Relaxed structures from a DFT study of As on Ga's site at the As core of the 90° Shockley partial in GaAs (F-43m)

They can include metastable forms and reference structures, such as a clean host or a free molecule. Learned potentials proposed many of the starting structures, and made any amorphous part.

The defect in the dipole's cell (As289Ga287, charge -2), relaxed in r2SCAN:
576
Lattice="19.6274 -19.6999 0.0151 21.968 19.6999 -0.0305 0 0 16.0337" pbc="T T T"
As 20.398 -16.837 0.047
Ga 22.691 -16.006 0.033
As 15.66 -13.554 0.038
As 22.605 -13.548 0.018
Ga 17.976 -12.726 0.03
Ga 24.887 -12.689 0.005
As 17.959 -10.259 0.018
As 10.967 -10.207 0.015
Ga 20.278 -9.443 0.011
As 20.321 -6.981 0.006
Ga 29.483 -6.223 0.004
Ga 8.596 -6.103 0.023
Ga 15.705 -6.134 0.003
As 36.187 -3.731 0.044
As 8.507 -3.648 0.026
Ga 3.821 -2.868 0.024
Ga 18.196 -2.867 -0.004
As 18.538 -0.423 -0.005
As 38.154 -0.442 0.028
Ga 1.119 0.407 0.043
Ga 37.706 3.669 0.041
Ga 16.639 3.755 -0.006
As 30.596 6.118 0.015
As 16.707 6.189 -0.002
As 23.586 6.151 -0.01
Ga 19.003 6.99 -0.01
Ga 25.917 6.968 -0.006
Ga 32.922 7.011 -0.009
As 19.024 9.434 -0.005
As 25.952 9.431 -0.003
Ga 14.427 10.226 0.017
Ga 21.331 10.236 -0.018
Ga 28.276 10.263 0.009
As 28.251 12.728 0
Ga 16.668 13.523 0.013
Ga 23.593 13.533 -0.008
As 23.493 15.987 -0.013
Ga 18.824 16.802 0.004
Ga 31.795 -2.971 0.136
As 3.462 -0.418 0.091
Ga 7.912 0.404 0.065
As 35.384 2.831 0.061
Ga 30.578 3.624 0.053
As 14.397 12.662 0.055
Ga 35.786 0.348 0.157
Ga 13.887 0.624 0.269
As 32.386 -0.672 0.513
Ga 11.644 0.616 1.306
Ga 12.18 -6.039 1.948
As 12.244 -3.557 1.856
As 28.763 -0.476 1.926
Ga 24.342 0.416 1.918
As 10.965 2.936 1.897
Ga 8.698 7.019 1.944
As 20.055 15.89 1.94
As 19.14 -13.56 2.032
As 26.039 -13.504 1.992
Ga 14.45 -12.733 2.033
Ga 21.447 -12.735 2.021
As 21.425 -10.274 2.012
As 28.308 -10.25 1.982
As 14.46 -10.248 2.018
Ga 30.619 -9.486 1.993
Ga 9.812 -9.366 2.033
Ga 16.795 -9.43 2.023
Ga 23.727 -9.443 2.007
As 30.621 -7.061 1.993
As 16.841 -6.96 2.022
As 23.762 -6.99 2.001
As 9.827 -6.876 2.023
Ga 19.178 -6.152 2.012
Ga 26.068 -6.179 1.991
As 5.033 -3.67 2.039
As 19.31 -3.691 2.013
As 26.163 -3.726 1.985
Ga 21.649 -2.86 1.993
Ga 28.467 -2.929 1.98
Ga 14.687 -2.803 1.979
As 21.98 -0.412 1.975
Ga 17.502 0.413 2.024
Ga 39.291 0.363 2.028
As 4.228 2.869 2.014
As 17.714 2.87 1.997
As 24.638 2.865 1.975
Ga 20.019 3.697 1.994
Ga 27.014 3.66 1.979
Ga 34.086 3.664 2.032
Ga 6.481 3.755 1.968
Ga 13.208 3.826 1.966
As 27.091 6.134 1.99
As 13.266 6.243 1.996
As 20.127 6.151 1.995
As 34.065 6.154 1.979
Ga 29.44 6.947 2.03
Ga 15.571 6.991 2.002
Ga 22.44 6.976 1.995
As 15.578 9.424 2.014
As 22.478 9.43 1.998
As 29.463 9.439 2.014
Ga 17.87 10.24 1.999
Ga 24.791 10.264 2
As 17.836 12.68 1.998
As 24.768 12.724 2.002
Ga 20.14 13.462 1.974
Ga 27.083 13.569 2.008
Ga 22.303 16.795 1.989
As 21.992 19.252 2
As 16.904 -16.873 2.091
Ga 19.213 -16.024 2.057
Ga 32.901 -6.225 2.093
Ga 7.349 -2.785 2.073
Ga 35.133 -2.806 2.078
As 15.212 -0.393 2.058
Ga 4.654 0.422 2.079
As 31.683 2.759 2.08
As 32.894 -3.798 2.155
As 34.679 -0.398 2.232
As 7.038 -0.332 2.21
Ga 31.071 0.334 2.256
As 11.756 -0.353 3.636
Ga 11.193 -2.741 3.918
Ga 27.657 0.397 3.891
Ga 9.851 3.807 3.926
As 9.842 6.238 3.939
As 20.42 -16.844 4.042
Ga 22.709 -16.005 4.035
As 22.606 -13.552 4.023
As 15.647 -13.549 4.033
Ga 17.966 -12.731 4.029
Ga 24.897 -12.724 4.01
As 17.962 -10.265 4.021
As 24.862 -10.276 4.006
As 10.97 -10.228 4.034
Ga 27.159 -9.472 3.991
Ga 13.3 -9.375 4.014
Ga 20.279 -9.447 4.015
As 20.326 -6.987 4.01
As 27.165 -7.039 3.993
As 13.323 -6.885 3.99
Ga 29.475 -6.312 3.99
Ga 22.639 -6.157 4.003
Ga 15.681 -6.103 4.024
Ga 8.673 -5.987 4.035
As 29.486 -3.9 3.969
As 36.309 -3.781 4.002
As 22.762 -3.701 3.996
As 15.78 -3.636 4.03
As 8.702 -3.481 4.04
Ga 3.791 -2.882 4.033
Ga 25.079 -2.879 3.986
Ga 18.163 -2.847 4.013
As 3.459 -0.427 4.034
As 25.352 -0.428 3.966
Ga 1.137 0.4 4.024
Ga 14.055 0.401 4.046
Ga 20.872 0.419 4.01
As 36.275 0.455 4.046
As 28.145 2.826 4.007
As 14.282 2.874 3.954
As 21.153 2.87 3.994
As 7.568 3.001 3.997
As 35.199 2.952 4.046
Ga 16.578 3.687 3.995
Ga 23.488 3.695 3.983
Ga 37.569 3.671 4.019
As 16.679 6.141 4.004
As 23.599 6.156 3.993
Ga 12.133 7.026 3.997
Ga 18.98 6.961 3.999
Ga 25.93 6.983 3.992
Ga 32.93 6.981 4.012
As 19.012 9.411 4.002
As 12.13 9.451 3.999
As 25.973 9.454 4
Ga 14.438 10.214 4.023
Ga 21.316 10.234 4.004
Ga 28.303 10.304 4.011
As 14.428 12.64 4.049
As 21.282 12.681 4.006
As 28.31 12.789 4.007
Ga 16.702 13.485 4.013
Ga 23.579 13.52 4.006
As 23.468 15.972 4.004
Ga 19.013 16.591 4.015
As 38.465 -0.717 4.057
As 18.523 -0.404 4.069
Ga 30.575 3.597 4.085
As 30.595 6.097 4.058
Ga 31.713 -3.024 4.158
Ga 8.072 0.613 4.296
As 31.225 -0.615 4.636
Ga 10.31 0.607 5.331
As 28.919 -0.6 5.727
As 34.948 -0.463 5.897
As 10.936 2.931 5.908
As 16.914 -16.872 6.008
Ga 19.221 -16.023 6.034
As 19.143 -13.557 6.032
As 26.038 -13.501 6.028
Ga 14.497 -12.684 6.032
Ga 21.45 -12.734 6.028
As 21.426 -10.273 6.021
As 28.312 -10.252 5.994
As 14.48 -10.215 6.019
Ga 30.614 -9.466 6.017
Ga 9.811 -9.37 6.039
Ga 16.812 -9.418 6.022
Ga 23.728 -9.444 6.008
As 16.854 -6.958 6.014
As 23.762 -6.992 6.007
As 30.62 -7.036 6.016
As 9.825 -6.881 6.038
Ga 19.187 -6.151 6.012
Ga 26.07 -6.193 5.998
Ga 12.175 -6.041 6.015
As 5.007 -3.699 6.031
As 19.317 -3.695 6.005
As 26.154 -3.747 5.992
As 12.23 -3.554 6.011
Ga 28.46 -2.999 5.951
Ga 21.653 -2.865 6
Ga 35.164 -2.95 5.977
Ga 7.309 -2.804 6.025
As 21.979 -0.418 6.007
Ga 24.296 0.433 5.978
Ga 39.383 0.378 6.015
As 4.223 2.875 6.028
As 17.692 2.867 6.005
As 24.618 2.878 5.996
Ga 13.227 3.719 5.968
Ga 20.012 3.686 5.996
Ga 26.977 3.698 5.981
Ga 6.487 3.758 6.026
Ga 34.18 3.823 6.048
As 20.122 6.144 6.003
As 13.254 6.167 5.985
As 27.077 6.16 6.005
Ga 8.704 7.009 5.961
Ga 15.551 6.965 6.008
Ga 22.438 6.965 5.998
Ga 29.425 6.972 6.036
As 15.573 9.405 6.024
As 22.474 9.42 6.008
As 29.457 9.454 6.022
Ga 17.87 10.218 6.011
Ga 24.788 10.249 6.007
As 17.849 12.656 6.012
As 24.758 12.708 6.009
Ga 20.15 13.456 6.046
Ga 27.071 13.547 6.006
Ga 22.326 16.801 6.029
As 22.084 19.265 6.048
Ga 32.92 -6.257 6.063
As 32.916 -3.822 6.107
Ga 14.642 -2.774 6.057
As 6.756 -0.396 6.104
Ga 4.474 0.413 6.075
Ga 17.325 0.422 6.066
As 31.898 2.851 6.122
As 34.118 6.26 6.058
As 20.076 15.887 6.078
As 14.931 -0.325 6.197
Ga 32.661 0.478 6.289
As 10.2 -0.379 7.641
Ga 27.894 0.416 7.841
Ga 10.817 -2.765 7.92
As 25.498 -0.422 7.913
Ga 35.963 0.403 7.929
Ga 9.866 3.777 7.928
As 20.415 -16.833 8.046
Ga 22.704 -15.999 8.041
As 15.671 -13.543 8.034
As 22.615 -13.54 8.032
Ga 17.987 -12.718 8.037
Ga 24.897 -12.678 8.019
As 17.964 -10.253 8.03
As 24.878 -10.234 8.014
Ga 13.31 -9.402 8.028
Ga 20.283 -9.438 8.024
Ga 27.183 -9.43 7.997
As 20.325 -6.977 8.021
As 27.212 -6.983 8.002
As 13.354 -6.929 7.999
Ga 22.643 -6.154 8.011
Ga 29.52 -6.188 8.013
Ga 8.595 -6.102 8.045
Ga 15.704 -6.133 8.021
As 36.242 -3.791 8.011
As 15.832 -3.677 8.013
As 22.77 -3.694 8.005
As 29.594 -3.732 7.992
As 8.505 -3.647 8.046
Ga 18.191 -2.866 8.014
Ga 25.092 -2.864 7.986
As 18.532 -0.422 8.013
As 38.265 -0.445 8.017
Ga 20.852 0.421 7.992
As 35.42 2.848 8.006
As 7.623 2.885 8.007
As 21.138 2.87 8.006
As 28.175 2.858 7.964
As 14.356 3.005 8.005
Ga 23.472 3.701 7.999
Ga 37.746 3.685 8.011
Ga 16.638 3.754 8.01
As 30.596 6.112 8.039
As 9.837 6.211 7.96
As 16.707 6.188 8.014
As 23.583 6.155 8.009
Ga 12.135 6.988 7.986
Ga 19.003 6.989 8.012
Ga 25.914 6.972 8.012
As 12.134 9.418 7.992
As 19.025 9.432 8.021
As 25.95 9.433 8.017
Ga 14.431 10.216 8.028
Ga 21.333 10.231 8.026
Ga 28.275 10.264 8.028
As 21.307 12.673 8.046
As 28.25 12.729 8.019
Ga 16.699 13.468 8.007
Ga 23.598 13.528 8.024
As 23.501 15.981 8.033
Ga 18.866 16.786 8.025
As 10.965 -10.203 8.063
Ga 3.829 -2.871 8.059
As 3.493 -0.418 8.136
Ga 1.167 0.415 8.104
Ga 7.91 0.404 8.084
Ga 30.581 3.615 8.074
Ga 32.917 7.017 8.052
As 14.41 12.653 8.061
Ga 31.915 -2.991 8.166
Ga 13.887 0.623 8.286
As 32.495 -0.597 8.617
Ga 11.644 0.617 9.323
As 34.732 -0.595 9.796
As 12.244 -3.557 9.875
As 28.781 -0.47 9.901
Ga 24.33 0.419 9.93
As 10.965 2.937 9.914
As 19.159 -13.538 10.042
As 26.039 -13.503 10.008
Ga 14.465 -12.753 10.042
Ga 21.463 -12.719 10.035
As 14.462 -10.263 10.034
As 21.435 -10.262 10.027
As 28.305 -10.253 9.998
Ga 30.616 -9.5 10.006
Ga 16.796 -9.436 10.037
Ga 23.737 -9.434 10.021
As 30.612 -7.075 10.006
As 16.839 -6.965 10.038
As 23.772 -6.981 10.014
As 9.826 -6.871 10.048
Ga 19.177 -6.154 10.026
Ga 26.079 -6.172 10.003
Ga 12.18 -6.039 9.969
As 19.307 -3.693 10.027
As 26.178 -3.716 9.989
Ga 35.12 -3.015 10.029
Ga 21.646 -2.861 10.005
Ga 28.488 -2.929 9.989
Ga 14.686 -2.803 9.998
As 21.972 -0.413 9.99
Ga 17.5 0.414 10.044
Ga 39.284 0.422 10.042
As 4.227 2.873 10.033
As 17.712 2.871 10.016
As 24.634 2.866 9.99
Ga 34.157 3.569 10.024
Ga 20.016 3.698 10.014
Ga 27.008 3.663 9.999
Ga 6.481 3.756 9.986
Ga 13.208 3.826 9.983
As 27.087 6.135 10.009
As 34.091 6.081 10.021
As 13.267 6.244 10.012
As 20.125 6.153 10.018
Ga 29.434 6.949 10.047
Ga 8.697 7.016 9.96
Ga 15.573 6.991 10.019
Ga 22.439 6.971 10.02
As 15.581 9.425 10.031
As 22.481 9.424 10.031
As 29.462 9.439 10.032
Ga 17.871 10.248 10.025
Ga 24.792 10.263 10.024
As 17.832 12.694 10.033
As 24.772 12.723 10.03
Ga 20.122 13.516 10.028
Ga 27.086 13.569 10.032
As 20.015 15.968 10.032
Ga 22.293 16.81 10.025
As 21.975 19.267 10.041
As 16.968 -16.824 10.055
Ga 19.271 -15.995 10.055
Ga 9.809 -9.358 10.066
Ga 32.899 -6.289 10.107
As 5.039 -3.67 10.068
Ga 7.352 -2.781 10.096
As 15.211 -0.393 10.077
Ga 4.668 0.428 10.118
As 31.702 2.776 10.12
As 32.866 -3.86 10.204
As 7.048 -0.328 10.238
Ga 31.045 0.383 10.338
As 11.757 -0.35 11.654
Ga 11.196 -2.738 11.936
Ga 27.662 0.393 11.884
Ga 9.851 3.807 11.944
As 15.664 -13.549 12.049
As 22.607 -13.547 12.041
Ga 17.986 -12.727 12.045
Ga 24.898 -12.724 12.028
As 17.964 -10.264 12.038
As 24.86 -10.277 12.023
Ga 27.156 -9.477 12.008
Ga 13.302 -9.388 12.032
Ga 20.283 -9.445 12.031
As 20.326 -6.986 12.025
As 27.159 -7.045 12.009
As 13.324 -6.895 12.006
Ga 29.47 -6.331 12.01
Ga 22.64 -6.157 12.016
Ga 15.681 -6.108 12.041
As 29.466 -3.919 11.983
As 22.763 -3.701 12.005
As 15.78 -3.64 12.047
Ga 25.08 -2.879 11.99
Ga 18.163 -2.85 12.03
As 25.355 -0.427 11.966
As 38.086 -0.434 11.984
Ga 20.872 0.415 12.029
Ga 35.698 0.409 12.008
As 28.148 2.823 12.019
As 14.282 2.877 11.972
As 21.151 2.866 12.011
As 35.399 2.858 12.034
As 7.566 3.002 12.016
Ga 16.577 3.689 12.014
Ga 23.486 3.688 12.001
Ga 37.737 3.687 12.025
As 16.678 6.144 12.023
As 23.6 6.146 12.011
As 9.842 6.238 11.956
Ga 32.938 6.948 12.034
Ga 12.133 7.024 12.013
Ga 18.978 6.968 12.021
Ga 25.928 6.979 12.012
As 12.128 9.448 12.016
As 19.007 9.422 12.029
As 25.975 9.45 12.019
Ga 14.438 10.205 12.042
Ga 21.31 10.245 12.026
Ga 28.303 10.303 12.028
As 21.274 12.7 12.032
As 28.315 12.789 12.025
Ga 16.684 13.506 12.044
Ga 23.575 13.528 12.027
As 23.462 15.982 12.03
Ga 18.847 16.813 12.027
As 20.424 -16.829 12.064
Ga 22.715 -15.999 12.056
As 10.976 -10.252 12.05
Ga 8.674 -5.978 12.054
As 36.221 -3.745 12.076
As 8.707 -3.475 12.06
Ga 3.788 -2.875 12.055
As 3.443 -0.421 12.059
As 18.523 -0.406 12.087
Ga 1.117 0.414 12.057
Ga 14.056 0.403 12.064
Ga 30.573 3.614 12.122
As 30.59 6.104 12.073
As 14.421 12.63 12.077
Ga 31.683 -3.043 12.206
Ga 8.08 0.617 12.319
As 31.162 -0.634 12.633
Ga 10.315 0.611 13.352
As 28.879 -0.633 13.728
As 10.939 2.935 13.926
As 26.035 -13.504 14.047
Ga 21.451 -12.732 14.047
As 21.422 -10.273 14.039
As 28.304 -10.261 14.013
As 14.479 -10.239 14.034
Ga 30.607 -9.478 14.036
Ga 9.812 -9.366 14.043
Ga 16.809 -9.429 14.041
Ga 23.724 -9.448 14.026
As 30.601 -7.054 14.039
As 16.853 -6.966 14.03
As 23.752 -6.998 14.023
As 9.827 -6.878 14.048
Ga 19.187 -6.156 14.029
Ga 26.058 -6.205 14.015
Ga 12.177 -6.042 14.029
As 26.127 -3.759 14.003
As 5.011 -3.699 14.043
As 19.319 -3.699 14.02
As 12.233 -3.555 14.027
Ga 28.431 -3.034 13.972
Ga 21.657 -2.869 14.015
Ga 7.311 -2.8 14.041
As 21.989 -0.422 14.021
Ga 24.311 0.425 13.995
Ga 39.21 0.405 14.033
As 17.692 2.866 14.022
As 24.618 2.871 14.011
Ga 13.229 3.724 13.985
Ga 20.012 3.683 14.013
Ga 26.976 3.688 13.999
Ga 6.484 3.756 14.046
As 20.122 6.142 14.019
As 13.254 6.172 14.003
As 27.078 6.153 14.02
As 34.138 6.155 14.041
Ga 8.7 7.003 13.978
Ga 15.553 6.971 14.028
Ga 22.439 6.959 14.012
As 15.571 9.412 14.047
As 22.478 9.413 14.015
As 29.457 9.456 14.036
Ga 17.862 10.245 14.033
Ga 24.79 10.248 14.021
As 17.825 12.694 14.047
As 24.762 12.707 14.021
Ga 20.112 13.529 14.031
Ga 27.073 13.547 14.02
As 20.003 15.985 14.036
Ga 22.284 16.822 14.031
As 21.957 19.279 14.025
As 16.931 -16.834 14.077
Ga 19.244 -16.011 14.068
As 19.143 -13.55 14.056
Ga 14.495 -12.715 14.059
Ga 32.897 -6.272 14.088
Ga 35.055 -2.889 14.07
Ga 14.644 -2.775 14.074
As 6.756 -0.394 14.119
As 34.752 -0.433 14.066
Ga 4.475 0.415 14.089
Ga 17.326 0.421 14.084
As 31.879 2.831 14.127
As 4.218 2.877 14.051
Ga 34.216 3.679 14.083
Ga 29.421 6.975 14.055
As 32.853 -3.852 14.153
As 14.932 -0.325 14.214
Ga 32.422 0.421 14.41
As 10.202 -0.38 15.657
Ga 10.818 -2.766 15.935
As 25.511 -0.429 15.932
Ga 27.914 0.403 15.878
Ga 9.867 3.779 15.946
As 24.864 -10.248 16.033
Ga 27.167 -9.45 16.016
Ga 13.31 -9.404 16.038
As 27.183 -7.011 16.022
As 13.356 -6.93 16.012
Ga 22.639 -6.157 16.031
As 29.521 -3.791 16.014
As 15.835 -3.678 16.029
As 22.767 -3.697 16.024
Ga 25.09 -2.869 16.01
Ga 20.861 0.418 16.008
As 7.624 2.884 16.024
As 21.141 2.867 16.021
As 28.177 2.85 15.974
As 14.356 3.006 16.022
Ga 23.476 3.696 16.015
As 9.836 6.212 15.978
Ga 12.134 6.991 16.005
As 12.132 9.42 16.012
As 21.302 12.679 16.007
